Relaxed structures from a DFT study of interstitial H in amorphous Ga-Zn oxide (Ga:Zn = 5:1)

They can include metastable forms and reference structures, such as a clean host or a free molecule. Learned potentials proposed many of the starting structures, and made any amorphous part.

A periodic cell (Ga60HO102Zn12, charge +1), relaxed in HSE06:
175
Lattice="12.8622 0 0 0 12.8622 0 0 0 12.8622" pbc="T T T"
Ga 4.383 1.577 0.002
O 2.65 2.172 0.113
O 12.25 6.553 0.067
O 9.595 8.295 0.106
O 10.56 1.113 0.284
O 2.129 5.706 0.328
O 6.695 8.317 0.458
Ga 2.533 9.869 0.499
O 7.815 1.175 0.559
O 7.994 5.592 0.552
O 4.971 5.961 0.662
O 1.088 8.715 0.773
Ga 8.197 7.332 0.928
O 3.862 8.695 1.03
Ga 9.842 9.949 0.98
O 5.731 11.059 1.039
O 0.443 0.318 1.082
O 2.8 11.51 1.273
O 10.506 4.7 1.372
O 0.372 3.944 1.477
Ga 3.478 5.519 1.576
Ga 12.194 5.477 1.619
Ga 11.595 0.677 1.721
O 4.554 1.011 1.805
Ga 6.635 9.659 1.791
O 8.325 10.432 1.897
Ga 7.474 1.761 2.242
Zn 4.522 11.968 2.244
Zn 12.742 8.518 2.257
O 10.965 9.352 2.31
O 3.272 3.82 2.396
O 10.778 12.115 2.444
Ga 1.604 12.438 2.377
O 6.166 3.007 2.692
Ga 1.484 3.239 2.707
Ga 10.331 3.481 2.749
O 8.45 7.725 2.688
Ga 4.445 2.472 2.869
O 8.562 3.15 2.914
O 12.679 6.648 2.936
O 0.56 10.999 2.884
O 11.394 2 3.023
Zn 4.026 8.276 2.986
O 3.168 6.517 3.069
Zn 8.984 11.817 3.14
O 1.734 1.499 3.182
O 5.905 8.745 3.21
O 7.655 0.321 3.361
O 5.957 5.788 3.438
Ga 7.218 4.36 3.576
Ga 11.683 10.874 3.573
Ga 9.59 8.749 3.831
Ga 7.017 7.379 4.03
O 2.543 12.094 4.046
O 5.283 11.712 4.089
O 10.852 4.429 4.249
O 12.81 9.142 4.25
O 3.191 9.531 4.21
O 1.184 4.264 4.262
Ga 1.508 10.23 4.377
O 9.993 10.524 4.355
O 8.196 5.665 4.484
Ga 2.293 5.759 4.472
Ga 2.618 0.903 4.718
O 4.136 1.963 4.681
O 10.632 7.473 4.709
Ga 12.52 7.357 4.804
Ga 6.716 12.547 4.805
Zn 11.317 1.277 4.89
Ga 9.879 5.843 5.036
O 8.111 8.562 5.027
O 12.1 12.314 5.008
Ga 12.432 4.237 5.201
Ga 5.309 5.484 5.168
Ga 4.369 10.55 5.185
O 6.296 3.889 5.32
O 1.516 7.179 5.251
O 9.669 0.673 5.683
O 3.579 5.114 5.684
O 5.789 7.099 5.754
O 7.792 11.455 5.807
Ga 5.324 2.484 6.025
O 12.325 5.825 6.024
Zn 9.927 11.626 6.017
O 6.542 1.059 6.096
O 12.357 2.639 6.07
H 7.543 3.537 6.197
Ga 7.347 9.709 6.199
O 1.251 10.636 6.236
O 1.671 0.92 6.272
O 5.527 9.598 6.283
Ga 0.483 12.333 6.337
Ga 8.319 1.211 6.738
O 3.779 11.478 6.709
O 8.258 3.117 6.763
O 9.956 5.644 6.897
O 3.064 8.61 7.036
Ga 1.516 7.595 7.061
Ga 4.824 7.948 7.104
O 12.563 8.058 7.108
Ga 0.902 2.328 7.217
O 10.643 10.31 7.194
O 4.748 3.26 7.575
Ga 3.42 4.915 7.571
Ga 11.433 6.656 7.611
Zn 12.475 10.042 7.648
Ga 2.546 10.292 7.691
Ga 9.214 4.28 7.792
O 2.085 3.611 7.857
O 7.865 9.144 7.885
O 12.77 12.158 8.026
O 4.706 6.168 8.149
O 2.013 6.219 8.162
Ga 4.928 11.712 8.162
O 8.748 0.558 8.39
Ga 9.607 9.432 8.351
O 4.555 0.509 8.747
O 10.108 7.681 8.745
O 6.563 11.214 8.74
O 1.165 9.529 8.766
O 10.241 3.227 8.857
O 5.103 8.587 8.879
O 0.649 1.8 8.953
O 8.171 5.234 8.987
Ga 4.888 2.251 9.133
O 12.158 5.762 9.071
O 3.563 10.858 9.215
Ga 6.685 9.444 9.415
Ga 9.823 1.546 9.477
Ga 0.099 0.03 9.705
Ga 1.863 2.998 9.69
Ga 1.032 6.054 9.697
Ga 8.774 6.861 9.734
Zn 8.032 12.066 9.681
O 6.575 2.515 9.836
Ga 5.359 6.852 9.819
O 9.444 10.535 9.84
Ga 7.06 4.265 10.071
Zn 11.192 4.537 10.074
O 7.222 7.727 10.117
Zn 3.417 0.086 10.312
O 11.324 0.857 10.312
O 3.466 2.395 10.263
Ga 3.968 9.475 10.468
O 12.544 11.168 10.538
O 1.371 4.507 10.609
Ga 0.729 9.508 10.571
O 5.782 5.321 10.743
O 1.125 7.51 10.834
O 1.6 0.073 10.896
O 8.854 1.29 11.04
O 5.626 10.095 11.036
Ga 10.873 10.603 10.987
O 9.861 6.196 11.178
O 4.305 7.703 11.151
O 11.728 8.934 11.201
O 2.398 9.864 11.489
O 8.007 3.836 11.633
O 7.609 12.018 11.606
O 10.748 3.726 11.682
O 4.706 0.069 11.827
Ga 11.385 2.032 11.802
Ga 7.293 2.099 11.768
O 0.283 2.364 11.884
Ga 10.953 7.493 11.984
Ga 5.93 11.549 12.139
Ga 9.051 0.027 12.49
Ga 1.344 0.994 12.453
Zn 1.426 3.905 12.547
Ga 9.418 4.741 12.537
O 5.733 2.78 12.56
Ga 1.178 7.157 12.639
O 10.14 11.266 12.568
Zn 6.215 4.745 12.701
Ga 5.006 7.688 12.857

A periodic cell (Ga60HO102Zn12, charge +1), relaxed in r2SCAN:
175
Lattice="12.8622 0 0 0 12.8622 0 0 0 12.8622" pbc="T T T"
Ga 4.385 1.599 0.038
O 12.245 6.565 0.118
O 9.591 8.36 0.057
O 2.643 2.18 0.154
O 10.548 1.126 0.286
O 2.12 5.71 0.372
O 6.67 8.362 0.444
O 7.782 1.147 0.517
O 7.982 5.611 0.539
Ga 2.505 9.914 0.491
O 4.964 5.979 0.66
Ga 8.178 7.374 0.759
O 1.084 8.732 0.809
O 3.858 8.744 1.007
Ga 9.88 9.99 1.007
O 5.772 11.139 1.03
O 0.441 0.324 1.099
O 2.809 11.552 1.271
O 10.495 4.704 1.401
O 0.37 3.926 1.499
Ga 3.488 5.512 1.6
Ga 11.579 0.639 1.718
Ga 12.196 5.472 1.671
O 4.586 1.034 1.839
Ga 6.608 9.716 1.77
O 8.363 10.282 2.038
Ga 7.462 1.759 2.2
Zn 4.526 11.996 2.248
Zn 12.75 8.489 2.301
O 10.958 9.304 2.336
O 3.296 3.826 2.433
O 10.756 12.047 2.406
Ga 1.623 12.479 2.411
O 6.183 3.084 2.541
O 8.58 7.569 2.597
Ga 1.508 3.219 2.718
Ga 10.335 3.436 2.751
Ga 4.504 2.496 2.931
O 8.571 3.097 2.92
Zn 3.958 8.306 2.936
O 0.579 11.016 2.879
O 11.408 1.956 3.025
O 12.704 6.635 2.998
H 8.67 6.655 3.028
O 3.187 6.519 3.107
O 1.786 1.487 3.222
O 5.849 8.797 3.168
Zn 8.98 11.812 3.208
O 7.631 0.305 3.319
O 5.988 5.882 3.37
Ga 7.222 4.361 3.55
Ga 11.711 10.89 3.616
Ga 9.62 8.786 3.828
Ga 6.798 7.472 4.111
O 5.308 11.684 4.058
O 2.579 12.086 4.076
O 8.356 5.693 4.203
O 3.183 9.514 4.212
O 1.177 4.255 4.268
O 10.876 4.364 4.258
O 12.784 9.183 4.273
Ga 1.516 10.247 4.379
O 10.025 10.537 4.403
Ga 2.191 5.811 4.472
O 4.248 1.955 4.727
O 10.596 7.47 4.731
Ga 2.733 0.901 4.759
Ga 6.712 12.563 4.801
Zn 11.319 1.28 4.903
Ga 12.478 7.422 4.921
O 8.062 8.579 4.916
Ga 5.154 5.488 5.014
O 12.137 12.332 4.993
O 6.163 3.96 5.109
Ga 9.932 5.777 5.074
Ga 12.444 4.198 5.223
Ga 4.377 10.548 5.164
O 1.471 7.23 5.3
O 9.66 0.672 5.646
O 3.482 5.169 5.688
O 5.719 7.071 5.699
O 7.816 11.434 5.747
O 12.262 5.792 6.037
O 6.552 0.992 6.136
Ga 5.553 2.558 6.079
O 12.382 2.598 6.093
Zn 9.904 11.663 6.072
O 5.539 9.564 6.241
Ga 7.358 9.72 6.18
O 1.257 10.636 6.243
O 1.736 0.916 6.295
Ga 0.517 12.355 6.329
O 3.806 11.487 6.689
Ga 8.355 1.28 6.763
O 8.04 3.05 6.885
O 9.883 5.6 6.915
O 3.072 8.626 7.022
Ga 1.496 7.648 7.134
Ga 4.814 7.943 7.103
O 12.499 8.048 7.065
Ga 0.946 2.318 7.231
O 10.643 10.314 7.191
O 4.779 3.308 7.574
Ga 3.428 4.923 7.568
Ga 11.389 6.611 7.627
Ga 9.085 4.183 7.745
Zn 12.471 10.061 7.652
Ga 2.56 10.308 7.675
O 7.871 9.11 7.847
O 2.09 3.627 7.891
O 12.799 12.148 8.022
O 4.707 6.196 8.137
O 2.005 6.241 8.191
Ga 4.941 11.739 8.155
Ga 9.613 9.41 8.339
O 8.856 0.447 8.354
O 10.112 7.663 8.748
O 1.168 9.446 8.728
O 6.581 11.213 8.714
O 4.556 0.525 8.756
O 10.229 3.222 8.853
O 5.115 8.604 8.872
O 0.666 1.786 8.968
O 8.175 5.236 9.008
Ga 4.885 2.279 9.121
O 12.148 5.754 9.091
O 3.553 10.874 9.2
Ga 9.842 1.527 9.448
Ga 6.703 9.454 9.411
Ga 0.111 0.024 9.712
Ga 1.852 3.004 9.727
Ga 1.022 6.046 9.721
Ga 8.773 6.848 9.741
Zn 8.062 12.061 9.659
Ga 5.362 6.861 9.815
O 9.423 10.482 9.847
O 6.569 2.508 9.852
Zn 11.137 4.519 10.046
Ga 7.058 4.266 10.072
O 7.233 7.748 10.141
Zn 3.415 0.141 10.319
O 11.333 0.833 10.328
O 3.467 2.392 10.278
Ga 3.958 9.493 10.455
O 12.541 11.139 10.493
Ga 0.723 9.476 10.554
O 1.387 4.518 10.651
O 5.776 5.331 10.75
O 1.606 0.046 10.921
O 1.121 7.504 10.862
O 8.848 1.287 11.009
O 5.614 10.114 11.03
Ga 10.867 10.583 10.977
O 4.284 7.711 11.135
O 9.854 6.198 11.204
O 11.74 8.921 11.2
O 2.379 9.875 11.478
O 8.008 3.829 11.644
O 7.638 11.974 11.58
Ga 7.271 2.095 11.738
O 10.772 3.738 11.699
O 4.712 0.103 11.83
Ga 11.395 2.034 11.798
O 0.302 2.362 11.869
Ga 10.964 7.486 11.992
Ga 5.935 11.584 12.109
Ga 9.056 0.038 12.457
Ga 1.352 0.988 12.471
O 5.717 2.802 12.542
Ga 9.421 4.727 12.549
Zn 1.406 3.911 12.576
O 10.155 11.275 12.566
Zn 6.203 4.735 12.716
Ga 1.175 7.166 12.675
Ga 4.976 7.699 12.842

A periodic cell (Ga60HO102Zn12, charge +1), relaxed in HSE06:
175
Lattice="12.8622 0 0 0 12.8622 0 0 0 12.8622" pbc="T T T"
Ga 4.384 1.603 0.04
O 2.642 2.178 0.128
O 12.24 6.572 0.122
O 9.594 8.35 0.086
O 10.556 1.1 0.282
O 2.124 5.717 0.351
O 7.794 1.158 0.524
O 7.996 5.614 0.537
O 6.674 8.348 0.454
Ga 2.505 9.907 0.492
O 4.963 5.978 0.661
Ga 8.183 7.367 0.791
O 1.09 8.724 0.811
O 3.86 8.742 1
Ga 9.873 9.987 1.015
O 5.779 11.139 1.015
O 0.447 0.315 1.11
O 2.808 11.53 1.294
O 10.508 4.682 1.387
O 0.389 3.949 1.511
Ga 3.479 5.514 1.585
Ga 11.581 0.628 1.717
Ga 12.19 5.472 1.668
O 4.574 1.044 1.838
Ga 6.607 9.715 1.756
O 8.354 10.282 2.032
Ga 7.476 1.756 2.21
Zn 4.539 12.002 2.236
Zn 12.741 8.496 2.296
O 10.948 9.307 2.345
O 3.305 3.828 2.419
O 10.759 12.04 2.41
Ga 1.623 12.467 2.418
O 6.197 3.074 2.567
O 8.56 7.561 2.628
Ga 1.521 3.228 2.718
Ga 10.341 3.432 2.748
Ga 4.51 2.502 2.927
O 8.581 3.088 2.921
Zn 3.941 8.319 2.933
O 0.572 11.014 2.894
O 11.397 1.943 3.017
O 12.682 6.641 2.99
O 3.187 6.52 3.091
H 8.645 6.648 3.079
O 1.79 1.496 3.214
O 5.836 8.816 3.157
Zn 8.98 11.799 3.204
O 7.631 0.296 3.319
O 6.02 5.892 3.404
Ga 7.244 4.356 3.563
Ga 11.707 10.888 3.621
Ga 9.619 8.777 3.841
Ga 6.775 7.51 4.109
O 5.29 11.705 4.072
O 2.557 12.097 4.088
O 10.908 4.359 4.241
O 8.41 5.662 4.175
O 3.176 9.527 4.219
O 1.199 4.26 4.268
O 12.792 9.174 4.271
Ga 1.508 10.249 4.388
O 10.026 10.528 4.406
Ga 2.225 5.803 4.468
Ga 2.725 0.915 4.75
O 4.243 1.966 4.721
O 10.598 7.469 4.739
Ga 6.712 12.563 4.8
Zn 11.32 1.276 4.905
Ga 12.482 7.409 4.895
O 8.052 8.584 4.92
Ga 5.197 5.491 5.046
O 12.139 12.326 5.005
O 6.187 3.96 5.122
Ga 9.966 5.765 5.07
Ga 12.465 4.2 5.213
Ga 4.367 10.561 5.171
O 1.469 7.2 5.293
O 9.665 0.67 5.663
O 3.513 5.175 5.685
O 5.726 7.085 5.713
O 7.809 11.428 5.739
O 12.245 5.793 6.018
O 6.56 1 6.121
Ga 5.552 2.554 6.067
O 12.399 2.608 6.085
Zn 9.904 11.654 6.071
O 5.53 9.564 6.231
Ga 7.347 9.722 6.183
O 1.253 10.634 6.248
O 1.732 0.921 6.285
Ga 0.526 12.354 6.332
O 3.795 11.468 6.708
Ga 8.356 1.283 6.762
O 8.05 3.047 6.891
O 9.89 5.593 6.909
O 3.058 8.61 7.029
Ga 1.492 7.62 7.116
Ga 4.805 7.948 7.105
O 12.511 8.035 7.068
Ga 0.949 2.315 7.228
O 10.642 10.321 7.213
O 4.785 3.294 7.566
Ga 3.434 4.922 7.561
Ga 11.387 6.613 7.622
Zn 12.475 10.057 7.64
Ga 9.088 4.186 7.741
Ga 2.549 10.289 7.685
O 7.872 9.124 7.844
O 2.102 3.624 7.871
O 12.815 12.16 8.024
O 4.702 6.193 8.137
O 2.001 6.229 8.188
Ga 4.919 11.725 8.176
Ga 9.609 9.409 8.345
O 8.84 0.462 8.363
O 10.102 7.661 8.738
O 1.155 9.459 8.74
O 6.565 11.198 8.707
O 4.56 0.515 8.772
O 10.231 3.214 8.834
O 5.112 8.595 8.868
O 0.675 1.8 8.966
O 8.186 5.227 9.014
Ga 4.899 2.269 9.111
O 12.146 5.759 9.085
O 3.546 10.849 9.204
Ga 9.836 1.531 9.448
Ga 6.694 9.444 9.4
Zn 8.051 12.049 9.638
Ga 0.104 0.03 9.712
Ga 1.869 3.017 9.701
Ga 1.017 6.048 9.717
Ga 8.775 6.843 9.739
Ga 5.364 6.861 9.811
O 6.569 2.513 9.86
O 9.423 10.478 9.851
Zn 11.151 4.494 10.02
Ga 7.06 4.266 10.072
O 7.232 7.743 10.118
Zn 3.404 0.181 10.335
O 11.336 0.853 10.316
O 3.474 2.401 10.253
Ga 3.959 9.492 10.467
O 12.53 11.146 10.504
O 1.375 4.51 10.633
Ga 0.716 9.487 10.558
O 5.781 5.333 10.739
O 1.59 0.066 10.923
O 1.109 7.502 10.86
O 8.87 1.319 11.025
O 5.616 10.118 11.025
Ga 10.861 10.584 10.985
O 4.301 7.718 11.136
O 9.848 6.216 11.209
O 11.734 8.928 11.214
O 2.375 9.867 11.484
O 7.615 12.029 11.557
Ga 7.281 2.103 11.747
O 10.754 3.738 11.678
O 7.997 3.842 11.65
O 4.695 0.1 11.844
Ga 11.371 2.035 11.799
O 0.27 2.365 11.912
Ga 10.958 7.492 12.001
Ga 5.931 11.592 12.096
Ga 9.05 0.046 12.452
Ga 1.333 0.997 12.477
O 5.721 2.796 12.546
Ga 9.423 4.736 12.537
Zn 1.403 3.91 12.568
O 10.121 11.265 12.564
Zn 6.206 4.738 12.707
Ga 1.166 7.166 12.669
Ga 4.981 7.694 12.845

A periodic cell (Ga60HO102Zn12, charge +1), relaxed in r2SCAN:
175
Lattice="12.8622 0 0 0 12.8622 0 0 0 12.8622" pbc="T T T"
Ga 5.011 7.7 0.005
Ga 4.397 1.616 0.061
O 12.233 6.546 0.066
O 9.586 8.284 0.111
O 2.653 2.178 0.195
O 10.59 1.142 0.268
O 2.153 5.721 0.293
O 7.993 5.6 0.512
O 6.696 8.329 0.49
Ga 2.54 9.899 0.512
O 7.866 1.253 0.58
O 5.002 5.968 0.698
O 1.093 8.732 0.774
Ga 8.196 7.329 0.953
O 3.878 8.725 1.036
Ga 9.85 9.954 0.971
O 0.459 0.295 1.05
O 5.744 11.115 1.053
O 2.846 11.553 1.276
O 10.495 4.647 1.367
O 0.416 3.966 1.47
Ga 3.466 5.532 1.57
Ga 12.186 5.475 1.633
Ga 11.627 0.671 1.702
Ga 6.629 9.704 1.792
O 4.692 1.089 1.865
O 8.348 10.399 1.937
Ga 7.491 1.754 2.292
Zn 12.753 8.539 2.26
O 10.96 9.341 2.306
Zn 4.553 12.031 2.269
O 3.358 3.837 2.434
O 10.784 12.125 2.438
Ga 1.609 12.44 2.376
Ga 1.543 3.226 2.687
O 8.432 7.671 2.736
Ga 10.406 3.428 2.753
H 6.214 5.353 2.845
O 0.576 10.962 2.819
O 12.689 6.663 2.934
O 11.559 2.007 3.007
Ga 4.597 2.541 2.973
O 6.349 3.062 2.956
O 3.103 6.56 3.036
Zn 4.017 8.295 2.982
O 1.77 1.481 3.164
O 5.888 8.842 3.242
Zn 8.999 11.833 3.165
O 7.585 0.233 3.324
O 8.775 2.801 3.251
O 5.795 6.014 3.412
Ga 11.704 10.885 3.576
Ga 9.592 8.775 3.807
Ga 6.979 7.484 4.061
O 5.238 11.754 4.123
O 2.503 12.076 4.076
O 1.199 4.257 4.244
O 10.886 4.482 4.2
O 3.187 9.522 4.223
O 12.785 9.175 4.264
Ga 1.507 10.242 4.375
O 10.002 10.536 4.357
Ga 7.722 3.757 4.497
O 8.159 5.54 4.504
Ga 2.252 5.793 4.456
Ga 2.632 0.9 4.722
O 4.144 1.961 4.744
O 10.627 7.491 4.686
Zn 11.353 1.25 4.847
Ga 12.514 7.381 4.816
Ga 6.699 12.553 4.835
Ga 9.861 5.874 4.991
O 12.176 12.31 4.955
O 8.135 8.569 5.061
Ga 12.44 4.239 5.187
Ga 5.267 5.506 5.167
O 1.514 7.237 5.24
Ga 4.356 10.552 5.197
O 6.105 3.925 5.417
O 9.703 0.596 5.588
O 3.531 5.184 5.697
O 5.788 7.13 5.71
O 7.783 11.457 5.827
O 12.36 5.827 6.024
Zn 9.897 11.599 6.037
O 6.581 1.109 6.091
O 12.345 2.633 6.051
Ga 5.286 2.464 6.15
Ga 7.347 9.721 6.227
O 1.687 0.929 6.286
O 8.5 3.144 6.285
O 5.526 9.608 6.3
O 1.254 10.626 6.253
Ga 0.504 12.336 6.333
Ga 8.415 1.303 6.642
O 3.779 11.501 6.722
O 9.945 5.688 6.854
O 3.071 8.633 7.042
Ga 1.514 7.625 7.063
Ga 4.824 7.963 7.111
O 12.55 8.076 7.095
Ga 0.893 2.341 7.207
O 10.637 10.293 7.185
Ga 9.135 4.25 7.596
Ga 3.393 4.943 7.585
Ga 11.425 6.657 7.587
O 4.692 3.29 7.669
Zn 12.471 10.052 7.652
Ga 2.548 10.313 7.707
O 2.043 3.641 7.873
O 7.852 9.143 7.911
O 12.747 12.157 8.014
O 4.716 6.203 8.124
O 2.014 6.256 8.179
Ga 4.936 11.74 8.173
O 8.748 0.621 8.324
Ga 9.602 9.44 8.367
O 10.105 7.685 8.74
O 4.529 0.537 8.755
O 10.136 3.275 8.8
O 1.165 9.532 8.772
O 6.57 11.249 8.771
O 0.63 1.796 8.944
O 8.12 5.221 8.861
O 5.1 8.62 8.897
O 12.144 5.762 9.049
Ga 4.837 2.27 9.217
O 3.566 10.889 9.239
Ga 9.813 1.586 9.449
Ga 6.692 9.471 9.448
Ga 0.093 0.036 9.694
Ga 1.816 3.006 9.712
Ga 1.005 6.069 9.698
Ga 8.75 6.832 9.668
Zn 8.034 12.147 9.679
Ga 5.366 6.863 9.815
O 9.421 10.574 9.837
O 6.555 2.502 9.855
Ga 7.065 4.262 10.011
Zn 11.088 4.573 10.009
O 7.216 7.715 10.122
Zn 3.413 0.058 10.328
O 11.314 0.879 10.289
O 3.41 2.397 10.336
Ga 3.967 9.479 10.476
O 12.535 11.179 10.533
O 1.373 4.539 10.62
Ga 0.721 9.515 10.58
O 5.772 5.303 10.711
O 1.103 7.53 10.837
O 1.599 0.058 10.896
O 8.835 1.282 11.009
Ga 10.858 10.621 10.981
O 9.85 6.179 11.129
O 5.626 10.105 11.066
O 4.306 7.697 11.162
O 11.704 8.944 11.2
O 2.398 9.882 11.498
O 10.767 3.739 11.646
O 8.024 3.848 11.575
O 7.614 12.038 11.625
O 4.709 0.116 11.847
Ga 7.292 2.121 11.769
Ga 11.422 2.053 11.774
O 0.331 2.374 11.841
Ga 10.934 7.484 11.961
Ga 5.928 11.583 12.146
Ga 1.379 0.997 12.45
Ga 9.066 0.059 12.496
Zn 1.421 3.93 12.54
Ga 9.421 4.735 12.511
O 5.749 2.823 12.6
Ga 1.166 7.168 12.644
O 10.144 11.285 12.573
Zn 6.226 4.777 12.654

A periodic cell (Ga60HO102Zn12, charge +1), relaxed in HSE06:
175
Lattice="12.8622 0 0 0 12.8622 0 0 0 12.8622" pbc="T T T"
Ga 5.012 7.693 0.007
Ga 4.393 1.613 0.058
O 12.228 6.552 0.07
O 9.59 8.283 0.124
O 2.651 2.179 0.163
O 10.599 1.117 0.266
O 2.153 5.727 0.288
O 8.006 5.607 0.52
O 6.696 8.321 0.491
Ga 2.539 9.889 0.512
O 7.88 1.262 0.59
O 4.996 5.964 0.695
O 1.098 8.723 0.776
Ga 8.199 7.331 0.961
O 3.88 8.72 1.031
Ga 9.845 9.954 0.975
O 5.756 11.115 1.036
O 0.466 0.29 1.064
O 2.843 11.527 1.295
O 10.505 4.635 1.367
O 0.429 3.982 1.483
Ga 3.461 5.529 1.563
Ga 12.185 5.474 1.629
Ga 11.63 0.664 1.704
Ga 6.629 9.701 1.779
O 4.662 1.088 1.859
O 8.344 10.394 1.933
Ga 7.506 1.754 2.303
Zn 12.746 8.543 2.257
O 10.954 9.347 2.309
Zn 4.564 12.028 2.256
O 3.36 3.834 2.425
O 10.788 12.121 2.442
Ga 1.611 12.428 2.381
Ga 1.55 3.234 2.693
O 8.425 7.679 2.741
Ga 10.408 3.429 2.759
O 0.572 10.961 2.835
H 6.242 5.369 2.862
O 12.674 6.666 2.928
O 11.54 1.997 3.005
Ga 4.598 2.538 2.965
O 6.348 3.042 2.952
O 3.116 6.551 3.034
Zn 4.005 8.306 2.98
O 1.767 1.491 3.162
O 5.883 8.851 3.229
Zn 9.001 11.82 3.158
O 7.595 0.232 3.329
O 8.774 2.812 3.256
O 5.816 6.026 3.422
Ga 11.703 10.886 3.581
Ga 9.593 8.771 3.814
Ga 6.97 7.51 4.059
O 5.234 11.761 4.13
O 2.489 12.086 4.082
O 1.207 4.266 4.246
O 10.895 4.479 4.202
O 3.182 9.532 4.228
O 12.79 9.167 4.263
Ga 1.501 10.242 4.383
O 10.007 10.53 4.359
Ga 7.738 3.758 4.512
O 8.177 5.53 4.517
Ga 2.269 5.79 4.454
Ga 2.627 0.911 4.712
O 4.143 1.962 4.734
O 10.625 7.488 4.685
Ga 12.513 7.373 4.798
Ga 6.701 12.552 4.832
Zn 11.356 1.248 4.857
Ga 9.874 5.869 5.001
O 12.177 12.306 4.967
O 8.127 8.581 5.057
Ga 12.449 4.246 5.185
Ga 5.288 5.51 5.17
O 1.508 7.217 5.237
Ga 4.353 10.559 5.2
O 6.11 3.922 5.402
O 9.71 0.6 5.617
O 3.55 5.191 5.692
O 5.794 7.13 5.718
O 7.778 11.453 5.822
O 12.362 2.645 6.048
O 12.346 5.833 6.014
Zn 9.897 11.594 6.036
O 6.586 1.109 6.08
Ga 5.292 2.463 6.131
Ga 7.339 9.724 6.23
O 1.686 0.934 6.275
O 8.491 3.142 6.3
O 5.52 9.599 6.287
O 1.254 10.625 6.255
Ga 0.516 12.336 6.334
Ga 8.41 1.301 6.65
O 3.775 11.48 6.735
O 9.953 5.681 6.861
O 3.061 8.615 7.047
Ga 1.509 7.603 7.053
Ga 4.819 7.96 7.108
O 12.557 8.066 7.107
Ga 0.899 2.34 7.205
O 10.637 10.304 7.209
Ga 9.133 4.251 7.598
Ga 3.399 4.943 7.575
Ga 11.428 6.656 7.591
Zn 12.477 10.051 7.644
O 4.702 3.274 7.653
Ga 2.544 10.293 7.712
O 2.06 3.637 7.855
O 7.856 9.15 7.906
O 12.767 12.168 8.014
O 4.71 6.199 8.126
O 2.008 6.243 8.175
Ga 4.918 11.726 8.19
O 8.732 0.634 8.338
Ga 9.601 9.437 8.371
O 10.098 7.683 8.736
O 4.54 0.525 8.769
O 10.134 3.271 8.791
O 1.158 9.541 8.78
O 6.559 11.23 8.755
O 0.643 1.809 8.942
O 8.128 5.214 8.872
O 5.098 8.609 8.89
O 12.144 5.764 9.054
Ga 4.857 2.261 9.199
O 3.559 10.867 9.24
Ga 6.684 9.459 9.434
Ga 9.807 1.59 9.451
Ga 0.089 0.043 9.694
Ga 1.838 3.015 9.687
Ga 1.005 6.066 9.697
Ga 8.75 6.83 9.667
Zn 8.024 12.129 9.655
Ga 5.365 6.863 9.811
O 9.421 10.567 9.841
O 6.56 2.51 9.858
Ga 7.064 4.264 10.018
Zn 11.086 4.56 9.998
O 7.215 7.712 10.102
Zn 3.401 0.1 10.338
O 11.317 0.899 10.277
O 3.422 2.395 10.305
Ga 3.97 9.482 10.484
O 12.525 11.182 10.536
O 1.378 4.529 10.607
Ga 0.717 9.522 10.581
O 5.776 5.31 10.708
O 1.094 7.524 10.836
O 1.582 0.076 10.899
O 8.864 1.324 11.032
Ga 10.854 10.62 10.986
O 9.846 6.192 11.134
O 5.632 10.112 11.055
O 4.321 7.707 11.161
O 11.702 8.948 11.21
O 2.395 9.871 11.502
O 10.748 3.741 11.641
O 8.007 3.863 11.591
O 7.591 12.104 11.598
Ga 7.302 2.127 11.778
Ga 11.398 2.055 11.776
O 4.69 0.107 11.858
O 0.298 2.377 11.882
Ga 10.931 7.488 11.966
Ga 5.926 11.591 12.132
Ga 9.063 0.07 12.49
Ga 1.358 1.007 12.455
Zn 1.422 3.926 12.536
Ga 9.419 4.743 12.51
O 5.75 2.809 12.597
Ga 1.159 7.166 12.64
O 10.112 11.278 12.566
Zn 6.226 4.772 12.654
